Relaxed structures from a DFT study of interstitial Ni at the threading mixed (a+c) dislocation in GaN (P63mc)

They can include metastable forms and reference structures, such as a clean host or a free molecule. Learned potentials proposed many of the starting structures, and made any amorphous part.

The defect in the dipole's cell (Ga336N336Ni, charge +1, net moment 1 μB), relaxed in r2SCAN:
673
Lattice="19.2073 -19.3712 2.4399 18.9034 19.3712 -3.2153 0 0 10.3674" pbc="T T T"
N 21.727 9.213 -1.768
N 17.015 11.964 -1.81
N 23.36 11.993 -1.783
N 20.208 11.973 -1.73
N 15.642 14.803 -1.721
N 18.811 14.753 -1.613
N 21.966 14.759 -1.613
Ga 28.044 7.455 -1.524
Ga 13.73 10.078 -1.491
Ga 15.315 7.253 -1.354
Ga 26.46 10.166 -1.377
N 20.659 17.537 -1.402
N 17.489 17.565 -1.393
Ga 26.611 4.732 -1.151
Ga 24.915 7.431 -1.211
Ga 16.93 10.087 -1.233
Ga 23.315 10.159 -1.174
Ga 15.42 12.907 -1.234
Ga 24.958 12.918 -1.178
Ga 18.56 7.335 -1.126
Ga 21.762 7.388 -1.084
Ga 20.14 10.123 -1.127
Ga 18.628 12.886 -1.082
Ga 21.808 12.905 -1.067
Ga 23.492 4.664 -0.955
Ga 20.325 4.611 -0.919
Ga 17.27 15.689 -0.935
Ga 20.422 15.673 -0.902
Ga 28.58 2.118 -0.83
Ga 22.265 1.879 -0.658
Ga 25.403 1.965 -0.733
Ga 19.12 18.455 -0.679
Ga 35.353 0.974 -0.609
Ga 32.209 1.252 -0.615
Ga 19.116 1.824 -0.637
Ga 30.281 -0.469 -0.528
Ga 27.199 -0.667 -0.417
N 32.572 4.778 -0.396
N 7.087 4.651 -0.27
Ga 12.843 0.539 -0.127
Ga 34.17 3.777 -0.121
N 10.359 4.581 -0.097
Ga 9.884 0.845 0.038
N 8.868 7.408 -0.049
Ga 3.583 0.925 0.068
Ga 6.741 0.918 0.051
N 10.536 10.22 0.131
N 29.546 4.812 0.238
N 12.125 7.319 0.249
Ga 16.768 -3.801 0.301
Ga 5.451 3.702 0.273
Ga 8.658 3.669 0.343
N 31.824 -4.655 0.384
N 13.729 4.398 0.424
N 27.98 7.477 0.416
Ga 7.213 6.477 0.463
N 13.761 10.12 0.481
Ga 11.929 3.572 0.571
N 15.343 7.255 0.618
N 26.412 10.188 0.567
N 12.198 -4.773 0.718
Ga 31.182 4.103 0.68
Ga 10.429 6.413 0.66
N 24.891 7.424 0.734
N 16.942 10.099 0.732
N 15.427 12.936 0.736
Ga 15.391 -6.592 0.819
N 26.584 4.701 0.791
N 18.573 7.32 0.836
N 20.131 10.129 0.829
N 23.289 10.169 0.776
N 24.909 12.951 0.77
N 10.646 -7.438 0.875
Ga 31.404 -6.491 0.881
N 17.123 4.494 0.929
Ga 29.605 6.617 0.863
N 21.76 7.376 0.869
Ga 12.09 9.189 0.909
N 18.611 12.909 0.877
N 21.774 12.929 0.886
N 20.35 4.58 1.04
N 23.504 4.634 0.995
Ga 13.679 6.276 1.044
Ga 28.024 9.279 1.05
N 17.236 15.722 1.025
N 33.52 -1.674 1.059
N 28.637 2.026 1.121
N 20.378 15.708 1.052
N 7.562 -7.386 1.234
Ga 13.838 -4.062 1.177
N 25.448 1.908 1.225
Ga 15.314 9.129 1.235
Ga 13.785 11.954 1.182
Ga 12.277 -6.585 1.325
N 9.233 -4.665 1.266
N 35.378 1.023 1.349
N 32.256 1.308 1.325
N 15.993 1.64 1.344
N 19.145 1.78 1.32
N 22.299 1.842 1.298
Ga 26.502 6.544 1.297
Ga 24.889 9.253 1.338
N 19.074 18.495 1.274
Ni 30.715 -3.729 1.4
Ga 33.37 -3.556 1.406
N 30.278 -0.502 1.388
Ga 28.186 3.856 1.376
Ga 16.965 6.38 1.419
Ga 18.538 9.181 1.43
Ga 16.993 11.948 1.408
Ga 10.697 -9.239 1.488
N 6.182 -4.606 1.504
N 27.259 -0.762 1.527
Ga 23.371 6.488 1.511
Ga 21.734 9.222 1.465
Ga 20.196 11.966 1.499
Ga 23.363 11.991 1.452
Ga 15.627 14.757 1.525
N 11.2 -1.984 1.56
N 21.036 -0.959 1.631
N 24.175 -0.905 1.578
Ga 15.583 3.511 1.58
Ga 20.196 6.445 1.552
Ga 18.789 14.734 1.618
Ga 21.948 14.745 1.62
N 8.067 -1.845 1.689
N 14.748 -1.365 1.694
N 17.873 -1.056 1.705
Ga 18.798 3.648 1.737
Ga 25.116 3.762 1.658
Ga 9.174 -6.503 1.776
Ga 10.834 -3.822 1.847
N 29.026 -3.35 1.8
N 4.915 -1.828 1.775
Ga 35.18 -0.85 1.788
N 12.823 0.573 1.802
Ga 21.982 3.705 1.753
N 34.142 3.852 1.812
Ga 17.475 17.538 1.832
Ga 20.637 17.517 1.827
N 22.96 -3.703 1.899
N 26.104 -3.65 1.902
Ga 32.096 -0.603 1.889
Ga 27.106 1.112 1.948
N 19.833 -3.749 1.993
N 3.609 0.948 2.022
N 6.766 0.946 2.005
N 9.899 0.889 1.989
Ga 23.93 0.971 2.007
Ga 30.381 1.541 2.007
N 23.076 -14.72 2.13
N 24.799 -6.456 2.137
Ga 7.783 -3.704 2.14
Ga 17.647 0.831 2.091
Ga 20.776 0.915 2.055
Ga 33.863 1.998 2.131
N 19.905 -14.723 2.196
N 23.266 -9.227 2.248
N 21.607 -6.49 2.163
N 16.748 -3.884 2.236
Ga 14.643 0.577 2.243
N 5.478 3.728 2.231
N 21.631 -11.982 2.267
N 24.832 -11.961 2.254
N 20.088 -9.253 2.346
N 26.491 -9.188 2.316
N 28.06 -6.374 2.294
Ga 4.664 -3.687 2.271
Ga 22.66 -1.831 2.343
Ga 25.8 -1.759 2.306
Ga 28.918 -1.487 2.269
N 8.69 3.707 2.305
N 16.784 -14.666 2.383
N 18.474 -11.975 2.425
N 18.461 -6.544 2.353
Ga 19.517 -1.884 2.415
Ga 12.871 -1.4 2.402
Ga 9.711 -0.998 2.389
N 7.238 6.499 2.423
Ga 19.625 -18.448 2.547
Ga 16.369 -2.039 2.52
Ga 3.373 -0.917 2.51
Ga 6.536 -0.924 2.463
N 11.963 3.604 2.53
N 31.054 3.738 2.49
N 16.933 -9.264 2.605
Ga 24.574 -4.581 2.617
N 10.465 6.438 2.626
Ga 21.484 -15.68 2.733
N 15.336 -11.943 2.739
Ga 21.44 -4.626 2.658
Ga 27.762 -4.482 2.702
Ga 11.562 1.704 2.721
Ga 8.39 1.824 2.735
Ga 2.062 1.852 2.75
Ga 5.225 1.858 2.724
Ga 18.343 -15.677 2.844
Ga 23.22 -7.374 2.82
N 15.334 -6.564 2.757
N 31.438 -6.405 2.845
Ga 18.36 -4.69 2.837
N 29.546 6.537 2.801
Ga 20.064 -12.92 2.94
Ga 23.226 -12.903 2.855
Ga 21.692 -10.155 2.929
Ga 24.872 -10.119 2.907
Ga 20.074 -7.416 2.931
Ga 26.431 -7.317 2.873
Ga 32.668 4.666 2.852
N 12.121 9.201 2.882
N 13.787 -9.243 2.998
N 13.719 -3.777 2.994
Ga 7.105 4.622 2.952
N 13.735 6.296 3.022
N 27.974 9.244 2.99
Ga 18.547 -10.169 3.107
Ga 28.085 -10.105 3.051
Ga 10.361 4.535 3.115
N 13.749 12.047 3.146
Ga 16.939 -12.892 3.171
N 12.206 -11.896 3.183
Ga 16.959 -7.447 3.22
Ga 29.69 -7.273 3.195
N 26.448 6.493 3.24
Ga 8.852 7.388 3.168
N 15.328 9.156 3.204
N 12.215 -6.527 3.264
Ga 15.304 -4.727 3.316
N 28.09 3.746 3.317
N 24.86 9.234 3.284
Ga 10.492 10.199 3.345
Ga 15.412 -10.149 3.435
N 10.64 -9.206 3.429
N 33.333 -3.551 3.35
N 16.986 6.372 3.383
N 18.544 9.185 3.39
N 21.724 9.213 3.417
N 16.99 11.979 3.374
N 23.356 11.994 3.401
N 15.531 3.52 3.521
Ga 29.691 4.746 3.484
N 20.185 6.424 3.507
N 23.339 6.453 3.46
Ga 12.081 7.293 3.458
N 20.198 11.978 3.455
N 15.541 14.821 3.48
Ga 13.833 -12.803 3.58
Ga 31.759 -4.619 3.597
N 25.059 3.697 3.603
N 18.776 14.76 3.576
N 21.954 14.76 3.573
Ga 13.837 -7.449 3.659
N 9.112 -6.461 3.719
N 35.144 -0.819 3.739
N 18.76 3.619 3.695
N 21.937 3.66 3.706
Ga 13.755 4.411 3.655
Ga 28.043 7.451 3.66
Ga 13.699 10.131 3.689
N 10.737 -3.736 3.781
N 32.093 -0.609 3.823
Ga 15.306 7.27 3.829
Ga 26.459 10.164 3.807
N 20.652 17.537 3.783
N 17.474 17.567 3.79
Ga 12.268 -10.108 3.856
N 27.067 1.007 3.902
N 30.298 1.353 3.939
Ga 12.349 -4.728 3.965
N 17.603 0.789 4.04
N 20.73 0.865 4.007
N 23.882 0.911 3.962
Ga 26.614 4.724 4.034
Ga 24.916 7.428 3.973
Ga 16.92 10.099 3.95
Ga 23.314 10.158 4.01
Ga 15.387 12.924 3.955
Ga 24.956 12.917 4.006
Ga 10.713 -7.417 4.12
N 7.714 -3.653 4.084
N 33.85 2.074 4.081
Ga 17.079 4.546 4.142
Ga 18.557 7.339 4.058
Ga 21.762 7.387 4.1
Ga 20.136 10.126 4.057
Ga 18.614 12.89 4.103
Ga 21.803 12.906 4.117
N 4.608 -3.646 4.221
N 28.94 -1.727 4.206
N 14.606 0.549 4.175
Ga 23.498 4.656 4.229
Ga 17.216 15.696 4.248
N 22.625 -1.885 4.296
N 25.786 -1.827 4.257
Ga 33.511 -1.719 4.285
N 12.817 -1.324 4.336
N 9.651 -0.944 4.348
Ga 20.327 4.611 4.265
Ga 20.404 15.674 4.282
N 19.473 -1.94 4.369
N 6.477 -0.876 4.418
Ga 28.59 2.095 4.361
N 19.649 -18.42 4.502
Ga 7.589 -7.385 4.476
Ga 9.263 -4.691 4.511
N 16.369 -2.118 4.469
N 3.32 -0.876 4.463
Ga 19.121 1.824 4.546
Ga 22.275 1.874 4.526
Ga 25.429 1.935 4.453
Ga 19.109 18.453 4.505
N 21.404 -4.668 4.608
N 24.588 -4.618 4.571
Ga 35.358 0.975 4.578
Ga 32.213 1.239 4.571
Ga 15.973 1.714 4.568
N 21.502 -15.657 4.687
Ga 6.176 -4.621 4.742
N 27.871 -4.535 4.659
Ga 30.305 -0.513 4.651
N 11.499 1.791 4.678
N 2.012 1.891 4.702
N 5.18 1.899 4.678
N 8.351 1.875 4.691
N 18.348 -15.645 4.793
N 23.237 -12.886 4.809
N 23.205 -7.387 4.774
N 26.441 -7.333 4.838
N 18.287 -4.749 4.781
Ga 11.148 -2.072 4.795
Ga 24.17 -0.872 4.811
Ga 27.303 -0.776 4.769
N 32.566 4.773 4.786
N 20.057 -12.904 4.889
N 21.679 -10.152 4.879
N 24.882 -10.114 4.864
N 20.031 -7.436 4.878
Ga 8.037 -1.879 4.917
Ga 14.721 -1.285 4.933
Ga 17.857 -0.995 4.928
Ga 21.02 -0.92 4.859
N 7.087 4.651 4.914
N 28.116 -10.099 5.017
Ga 4.889 -1.849 5.005
N 16.908 -12.871 5.112
N 18.512 -10.169 5.052
Ga 22.959 -3.67 5.128
Ga 26.146 -3.609 5.123
Ga 12.844 0.539 5.056
Ga 34.169 3.776 5.061
N 10.36 4.582 5.087
N 8.869 7.41 5.136
N 16.89 -7.48 5.162
N 29.728 -7.273 5.163
Ga 19.827 -3.71 5.226
Ga 9.885 0.845 5.222
Ga 6.742 0.918 5.235
Ga 18.113 -17.505 5.26
N 15.187 -4.82 5.252
Ga 29.42 -3.52 5.331
Ga 3.584 0.925 5.252
N 10.539 10.228 5.32
Ga 19.958 -14.756 5.431
Ga 23.112 -14.746 5.36
N 15.353 -10.172 5.376
Ga 21.605 -6.463 5.395
Ga 24.781 -6.427 5.362
N 31.366 -4.404 5.433
N 29.547 4.809 5.422
N 12.124 7.323 5.432
N 13.759 -12.861 5.519
Ga 21.66 -11.991 5.5
Ga 24.839 -11.971 5.48
Ga 23.269 -9.214 5.478
Ga 26.47 -9.183 5.538
Ga 28.013 -6.373 5.508
Ga 16.773 -3.801 5.484
Ga 5.452 3.703 5.457
Ga 8.659 3.669 5.527
Ga 16.858 -14.715 5.624
Ga 20.112 -9.243 5.583
N 13.761 -7.486 5.598
Ga 18.482 -6.515 5.594
N 13.728 4.4 5.607
Ga 7.214 6.478 5.646
N 27.98 7.477 5.599
Ga 18.524 -11.992 5.664
N 13.749 10.14 5.657
N 12.204 -10.143 5.795
Ga 16.979 -9.275 5.847
Ga 11.929 3.572 5.754
Ga 10.429 6.414 5.843
N 15.339 7.262 5.799
N 26.412 10.188 5.751
N 12.199 -4.774 5.901
Ga 31.181 4.095 5.872
N 24.89 7.424 5.918
N 16.937 10.107 5.915
N 15.417 12.95 5.923
Ga 15.397 -11.983 5.981
Ga 15.392 -6.592 6.003
Ga 31.301 -6.305 6.012
N 26.584 4.703 5.974
Ga 29.606 6.615 6.046
N 18.571 7.323 6.019
N 20.129 10.132 6.013
N 23.287 10.17 5.959
N 24.908 12.951 5.954
N 10.646 -7.439 6.059
N 17.121 4.496 6.111
N 21.759 7.377 6.052
Ga 12.089 9.193 6.093
N 18.605 12.912 6.061
N 21.772 12.93 6.07
Ga 13.843 -9.275 6.242
N 33.487 -1.671 6.241
N 20.35 4.581 6.223
N 23.504 4.634 6.178
Ga 13.678 6.278 6.227
Ga 28.024 9.279 6.233
N 17.206 15.727 6.202
N 20.367 15.708 6.235
N 28.635 2.028 6.308
Ga 13.776 11.974 6.341
Ga 12.274 -11.937 6.427
N 7.561 -7.387 6.418
N 9.231 -4.666 6.45
Ga 13.839 -4.063 6.359
N 25.451 1.906 6.407
Ga 15.311 9.136 6.413
Ga 12.277 -6.586 6.509
Ga 33.169 -3.549 6.51
N 35.37 1.017 6.536
N 32.248 1.316 6.51
N 15.994 1.64 6.527
N 19.145 1.781 6.503
N 22.3 1.842 6.481
Ga 26.502 6.544 6.48
Ga 24.888 9.253 6.521
N 19.066 18.494 6.458
N 30.274 -0.5 6.572
Ga 28.186 3.857 6.559
Ga 16.964 6.383 6.601
Ga 18.535 9.184 6.613
Ga 21.733 9.223 6.648
Ga 16.987 11.955 6.593
Ga 23.362 11.992 6.636
Ga 10.697 -9.241 6.672
N 6.177 -4.606 6.688
N 11.199 -1.984 6.744
N 27.271 -0.779 6.704
Ga 20.195 6.446 6.735
Ga 23.37 6.488 6.694
Ga 20.193 11.968 6.682
Ga 15.577 14.781 6.677
N 21.038 -0.959 6.814
N 24.18 -0.905 6.763
Ga 15.584 3.511 6.763
Ga 25.116 3.76 6.837
Ga 18.771 14.738 6.796
Ga 21.942 14.746 6.802
N 8.066 -1.846 6.873
N 14.748 -1.364 6.877
N 17.874 -1.055 6.888
Ga 18.797 3.649 6.92
Ga 21.982 3.705 6.935
Ga 9.173 -6.504 6.96
Ga 10.834 -3.822 7.03
N 4.912 -1.828 6.959
Ga 35.157 -0.861 6.971
N 12.823 0.572 6.985
N 34.142 3.855 6.995
Ga 17.463 17.539 7.015
Ga 20.631 17.517 7.01
N 22.966 -3.703 7.081
N 26.117 -3.649 7.071
Ga 32.083 -0.596 7.078
Ga 27.106 1.094 7.111
N 18.062 -17.46 7.213
N 19.836 -3.748 7.175
N 29.248 -3.431 7.211
N 3.607 0.947 7.206
N 6.765 0.945 7.188
N 9.898 0.888 7.173
Ga 20.776 0.915 7.237
Ga 23.931 0.97 7.188
Ga 30.361 1.509 7.181
N 23.077 -14.72 7.314
N 21.608 -6.49 7.347
N 24.802 -6.458 7.322
Ga 7.781 -3.705 7.323
Ga 17.647 0.831 7.274
Ga 33.857 2.002 7.313
N 19.905 -14.723 7.38
N 24.832 -11.962 7.438
N 23.266 -9.227 7.432
N 16.75 -3.883 7.419
Ga 28.927 -1.572 7.384
Ga 14.643 0.577 7.427
N 5.477 3.727 7.415
N 21.631 -11.981 7.451
N 20.088 -9.253 7.529
N 26.489 -9.189 7.501
N 18.462 -6.544 7.537
N 28.055 -6.396 7.474
Ga 4.658 -3.688 7.455
Ga 22.661 -1.831 7.521
Ga 25.807 -1.764 7.479
N 8.69 3.706 7.489
N 16.784 -14.666 7.566
N 18.473 -11.975 7.609
Ga 19.518 -1.884 7.598
Ga 12.872 -1.401 7.585
Ga 9.71 -0.999 7.572
Ga 6.534 -0.925 7.646
N 7.238 6.498 7.606
Ga 19.628 -18.448 7.731
Ga 16.369 -2.039 7.703
Ga 3.369 -0.918 7.694
N 11.963 3.602 7.713
N 31.058 3.754 7.682
N 16.933 -9.264 7.789
Ga 21.442 -4.626 7.839
Ga 24.581 -4.581 7.784
Ga 27.785 -4.481 7.806
N 10.465 6.434 7.809
Ga 21.484 -15.68 7.917
N 15.334 -11.944 7.923
N 15.334 -6.564 7.941
Ga 11.562 1.702 7.904
Ga 8.389 1.823 7.919
Ga 2.059 1.85 7.933
Ga 5.223 1.857 7.908
Ga 18.344 -15.676 8.028
Ga 23.226 -12.903 8.039
Ga 23.221 -7.373 8.003
N 31.406 -6.311 8.004
Ga 18.361 -4.69 8.02
Ga 32.671 4.674 8.036
N 29.546 6.546 7.983
Ga 20.064 -12.92 8.123
Ga 21.692 -10.155 8.112
Ga 24.872 -10.12 8.09
Ga 20.075 -7.416 8.115
Ga 26.433 -7.317 8.062
Ga 7.105 4.621 8.136
N 12.126 9.19 8.066
Ga 28.086 -10.101 8.232
N 13.787 -9.244 8.182
N 13.72 -3.776 8.176
N 13.736 6.29 8.205
N 27.975 9.247 8.173
Ga 18.547 -10.169 8.291
Ga 10.36 4.532 8.299
N 13.823 11.95 8.309
Ga 16.938 -12.892 8.354
N 12.206 -11.897 8.367
Ga 16.959 -7.447 8.403
Ga 29.687 -7.255 8.363
N 12.215 -6.527 8.448
N 26.448 6.499 8.423
Ga 8.852 7.385 8.351
N 15.351 9.124 8.383
Ga 15.305 -4.726 8.499
N 33.228 -3.541 8.477
N 28.09 3.762 8.498
N 24.861 9.236 8.467
Ga 10.492 10.188 8.525
Ga 15.411 -10.15 8.618
N 10.64 -9.206 8.613
N 16.993 6.362 8.566
N 23.338 6.458 8.643
Ga 12.081 7.284 8.641
N 18.552 9.179 8.573
N 15.531 3.518 8.705
Ga 29.694 4.756 8.666
N 20.187 6.422 8.691
Ga 13.831 -12.807 8.762
Ga 13.837 -7.449 8.842
N 25.051 3.713 8.782
Ga 13.754 4.406 8.839
N 9.111 -6.461 8.903
Ga 31.7 -4.603 8.855
N 35.124 -0.825 8.923
N 18.761 3.617 8.878
N 21.935 3.663 8.888
Ga 12.268 -10.108 9.04
N 10.736 -3.736 8.964
N 32.066 -0.602 9.018
Ga 12.349 -4.728 9.148
N 23.87 0.92 9.144
N 27.032 1.062 9.07
N 30.291 1.377 9.122
N 17.6 0.789 9.223
N 20.723 0.865 9.19
Ga 10.713 -7.416 9.304
N 7.712 -3.654 9.268
N 28.82 -1.539 9.334
N 33.848 2.076 9.263
Ga 17.081 4.541 9.327
N 4.604 -3.646 9.405
N 25.749 -1.814 9.442
N 14.604 0.549 9.359
N 22.603 -1.885 9.476
Ga 33.482 -1.72 9.466
N 12.816 -1.324 9.519
N 9.65 -0.944 9.531
N 19.464 -1.94 9.552
N 3.316 -0.876 9.647
N 6.475 -0.876 9.601
N 19.645 -18.422 9.686
Ga 7.588 -7.385 9.66
Ga 9.263 -4.691 9.694
N 24.521 -4.631 9.743
N 16.365 -2.119 9.652
N 21.38 -4.673 9.789
N 27.688 -4.558 9.77
Ga 15.971 1.714 9.752
N 21.501 -15.658 9.87
Ga 6.174 -4.621 9.925
N 11.498 1.791 9.862
N 2.01 1.891 9.886
N 5.178 1.899 9.862
N 8.35 1.874 9.875
N 18.347 -15.648 9.977
N 23.237 -12.886 9.993
N 24.883 -10.115 10.049
N 23.2 -7.393 9.958
N 26.447 -7.33 10.03
N 18.278 -4.751 9.963
Ga 11.147 -2.072 9.979
Ga 21.006 -0.918 10.043
Ga 24.136 -0.861 9.993
N 20.056 -12.905 10.073
N 21.678 -10.154 10.063
N 20.028 -7.439 10.062
Ga 8.036 -1.879 10.1
Ga 14.718 -1.285 10.116
Ga 17.851 -0.994 10.112
N 18.512 -10.17 10.235
N 28.116 -10.1 10.199
Ga 28.854 -3.188 10.244
Ga 4.887 -1.849 10.188
N 16.909 -12.871 10.296
N 16.889 -7.481 10.345
N 29.751 -7.264 10.346
Ga 22.919 -3.669 10.313
Ga 26.02 -3.609 10.312
Ga 18.107 -17.509 10.443
N 15.183 -4.82 10.435
Ga 19.813 -3.71 10.411
Ga 23.112 -14.747 10.544
Ga 24.774 -6.432 10.546
Ga 19.957 -14.757 10.614
N 15.354 -10.17 10.559
Ga 21.601 -6.466 10.579
N 13.762 -12.854 10.702
Ga 21.66 -11.992 10.684
Ga 24.84 -11.971 10.664
Ga 23.267 -9.218 10.662
Ga 26.471 -9.183 10.721
Ga 28.018 -6.355 10.698
Ga 16.858 -14.714 10.807
Ga 18.524 -11.993 10.848
Ga 20.112 -9.245 10.766
N 13.761 -7.485 10.782
Ga 18.48 -6.516 10.777
N 12.205 -10.14 10.978
Ga 16.979 -9.274 11.031
Ga 15.399 -11.981 11.165
Ga 13.844 -9.273 11.426
Ga 12.275 -11.934 11.61
N 18.058 -17.462 12.396
